Relaxed structures: Fm-3m SrF2(110) on Pnma Sr3SiO(100)

3 cells of SrF2(110) on 1 of Sr3SiO(100), with [1-1-2] along [001]; the film is strained by +0.7% and +0.6% in the plane and −0.5% along its normal. The learned potential PET-MAD placed the film on the substrate, for up to three pairs of terminations. DFT then relaxed up to 6 Å on each side of the interface, with the rest of the substrate held and the rest of the film rigid, and the same atoms of each slab alone.

The interface (54 F, 14 O, 14 Si and 69 Sr atoms), relaxed in r2SCAN+rVV10:
151
Lattice="7.1204 0 0 0 10.0566 0 0 0 56" pbc="T T F"
Sr 1.285 0.062 6.991
Sr 1.285 4.967 6.99
Sr 3.932 2.515 8.06
O 3.379 0.053 8.282
O 3.379 4.97 8.28
Sr 3.501 7.544 8.306
Si 0.223 7.542 8.422
Si 0.118 2.514 8.537
Sr 5.576 5.193 9.728
Sr 5.574 9.891 9.729
Sr 2.043 0.248 10.343
Sr 2.043 4.779 10.342
Si 3.635 7.543 11.695
O 7.112 0.012 11.838
Sr 6.735 2.515 11.825
O 7.113 5.014 11.838
Sr 0.329 7.543 11.809
Si 3.574 2.515 11.998
Sr 5.162 5.318 13.415
Sr 5.162 9.767 13.415
Sr 1.602 0.29 13.768
Sr 1.602 4.738 13.768
Sr 3.958 2.514 15.324
Si 7.096 7.543 15.251
O 3.56 0 15.368
O 3.56 5.028 15.368
Sr 3.163 7.543 15.412
Si 0.025 2.514 15.485
Sr 5.519 5.318 16.968
Sr 5.519 9.767 16.968
Sr 1.958 0.29 17.322
Sr 1.958 4.738 17.322
Si 3.585 7.543 18.805
O 0 0 18.922
Sr 6.723 2.514 18.878
O 0 5.028 18.922
Si 3.535 2.514 19.039
Sr 0.398 7.543 18.966
Sr 5.162 5.318 20.522
Sr 5.162 9.767 20.522
Sr 1.602 0.29 20.875
Sr 1.602 4.738 20.875
Sr 3.958 2.514 22.431
Si 7.096 7.543 22.358
O 3.56 0 22.475
O 3.56 5.028 22.475
Sr 3.163 7.543 22.52
Si 0.025 2.514 22.592
Sr 5.519 5.318 24.075
Sr 5.519 9.767 24.075
Sr 1.958 0.29 24.429
Sr 1.958 4.738 24.429
Si 3.546 7.506 25.922
O 0.015 0.001 25.999
Sr 6.785 2.537 26.059
O 7.114 5.042 26.058
Sr 0.35 7.54 26.06
Si 3.494 2.542 26.202
Sr 5.066 9.837 27.457
Sr 5.129 5.252 27.651
Sr 1.666 0.241 27.986
Sr 1.655 4.887 28.074
Si 7.046 7.514 29.317
Si 7.081 2.556 29.441
O 3.773 0.002 29.523
Sr 3.568 2.482 29.924
Sr 3.141 7.679 29.879
O 3.687 5.097 30.045
Sr 6.011 0.029 30.544
Sr 6.096 5.122 30.902
F 2.91 2.732 32.486
Sr 2.793 5.202 32.548
F 3.029 7.715 32.48
F 5.194 0.831 32.715
Sr 0.573 1.962 32.729
F 0.462 4.417 32.791
F 0.327 9.546 32.813
F 5.13 5.993 32.943
Sr 5.296 8.391 33.038
Sr 1.696 8.557 34.631
F 1.747 1.036 34.709
Sr 4.07 1.845 34.65
F 6.434 2.666 34.732
F 4.012 4.305 34.703
F 1.71 6.063 34.675
Sr 6.43 5.145 34.83
F 4.031 9.346 34.816
F 6.502 7.635 34.896
F 5.254 1 36.747
Sr 2.868 5.187 36.733
F 0.512 9.389 36.736
Sr 0.516 1.814 36.762
F 2.875 2.668 36.755
F 0.518 4.33 36.787
F 5.216 6.021 36.794
F 2.865 7.699 36.751
Sr 5.24 8.552 36.83
F 1.691 0.992 38.792
Sr 4.058 1.833 38.792
F 6.426 2.674 38.791
F 4.064 4.344 38.792
Sr 6.431 5.185 38.792
F 1.679 6.027 38.791
F 6.438 7.697 38.792
Sr 1.684 8.537 38.792
F 4.052 9.379 38.791
F 5.251 0.992 40.824
Sr 0.497 1.833 40.824
F 2.865 2.674 40.823
F 0.504 4.344 40.824
Sr 2.871 5.185 40.824
F 5.239 6.027 40.823
F 2.877 7.697 40.824
Sr 5.244 8.537 40.824
F 0.492 9.379 40.823
F 1.691 0.992 42.855
Sr 4.058 1.833 42.856
F 6.426 2.674 42.855
F 4.064 4.344 42.855
Sr 6.431 5.185 42.856
F 1.679 6.027 42.855
F 6.438 7.697 42.855
Sr 1.684 8.537 42.856
F 4.052 9.379 42.855
F 5.251 0.993 44.9
Sr 0.498 1.833 44.865
F 2.872 2.669 44.901
F 0.504 4.345 44.9
Sr 2.872 5.185 44.865
F 5.246 6.022 44.901
F 2.877 7.698 44.9
Sr 5.245 8.537 44.865
F 0.499 9.374 44.901
F 1.695 0.99 46.89
F 6.423 2.676 46.891
F 4.068 4.342 46.89
F 1.676 6.028 46.891
F 6.442 7.694 46.89
F 4.05 9.38 46.891
Sr 4.057 1.831 46.98
Sr 6.431 5.183 46.98
Sr 1.684 8.535 46.98
Sr 0.498 1.829 48.787
Sr 2.872 5.182 48.787
Sr 5.245 8.534 48.787
F 5.333 0.935 48.917
F 2.793 2.723 48.918
F 0.586 4.287 48.917
F 5.166 6.075 48.918
F 2.959 7.639 48.917
F 0.419 9.428 48.918

The strained slab of Fm-3m SrF2(110) alone (54 F and 27 Sr atoms), relaxed in r2SCAN+rVV10:
81
Lattice="7.1204 0 0 0 10.0566 0 0 0 30.24" pbc="T T F"
F 5.295 0.979 7.027
F 2.757 2.767 7.024
F 0.549 4.331 7.028
F 5.131 6.119 7.026
F 2.922 7.684 7.03
F 0.383 9.472 7.027
Sr 0.463 1.873 7.159
Sr 2.837 5.226 7.159
Sr 5.21 8.577 7.16
Sr 4.022 1.874 8.959
Sr 6.396 5.226 8.961
Sr 1.647 8.58 8.962
F 1.66 1.033 9.053
F 6.388 2.718 9.052
F 4.034 4.384 9.053
F 1.64 6.071 9.053
F 6.407 7.736 9.054
F 4.013 9.423 9.053
F 5.212 1.039 11.047
F 2.832 2.716 11.048
F 0.465 4.391 11.047
F 5.205 6.067 11.048
F 2.839 7.743 11.047
F 0.46 9.421 11.047
Sr 0.461 1.877 11.081
Sr 2.835 5.227 11.081
Sr 5.207 8.58 11.081
F 1.653 1.037 13.09
Sr 4.02 1.877 13.09
F 6.388 2.719 13.089
F 4.027 4.389 13.09
Sr 6.394 5.229 13.09
F 1.641 6.071 13.089
F 6.4 7.741 13.09
Sr 1.647 8.582 13.09
F 4.014 9.423 13.089
F 5.213 1.037 15.122
Sr 0.46 1.877 15.122
F 2.828 2.719 15.121
F 0.466 4.389 15.122
Sr 2.833 5.229 15.122
F 5.201 6.071 15.121
F 2.84 7.741 15.122
Sr 5.207 8.582 15.122
F 0.454 9.423 15.121
F 1.653 1.037 17.153
Sr 4.02 1.877 17.154
F 6.388 2.719 17.153
F 4.027 4.389 17.153
Sr 6.394 5.229 17.154
F 1.641 6.071 17.153
F 6.4 7.741 17.153
Sr 1.647 8.582 17.154
F 4.014 9.423 17.153
F 5.213 1.038 19.198
Sr 0.461 1.877 19.163
F 2.835 2.714 19.199
F 0.466 4.39 19.198
Sr 2.834 5.23 19.163
F 5.208 6.066 19.199
F 2.84 7.742 19.198
Sr 5.208 8.582 19.163
F 0.461 9.418 19.199
F 1.657 1.034 21.188
F 6.386 2.72 21.189
F 4.03 4.386 21.188
F 1.639 6.072 21.189
F 6.404 7.739 21.188
F 4.012 9.425 21.189
Sr 4.02 1.875 21.279
Sr 6.393 5.228 21.279
Sr 1.646 8.58 21.279
Sr 0.461 1.874 23.085
Sr 2.834 5.226 23.085
Sr 5.207 8.578 23.085
F 5.295 0.979 23.215
F 2.755 2.768 23.216
F 0.548 4.332 23.215
F 5.129 6.12 23.216
F 2.921 7.684 23.215
F 0.382 9.472 23.216
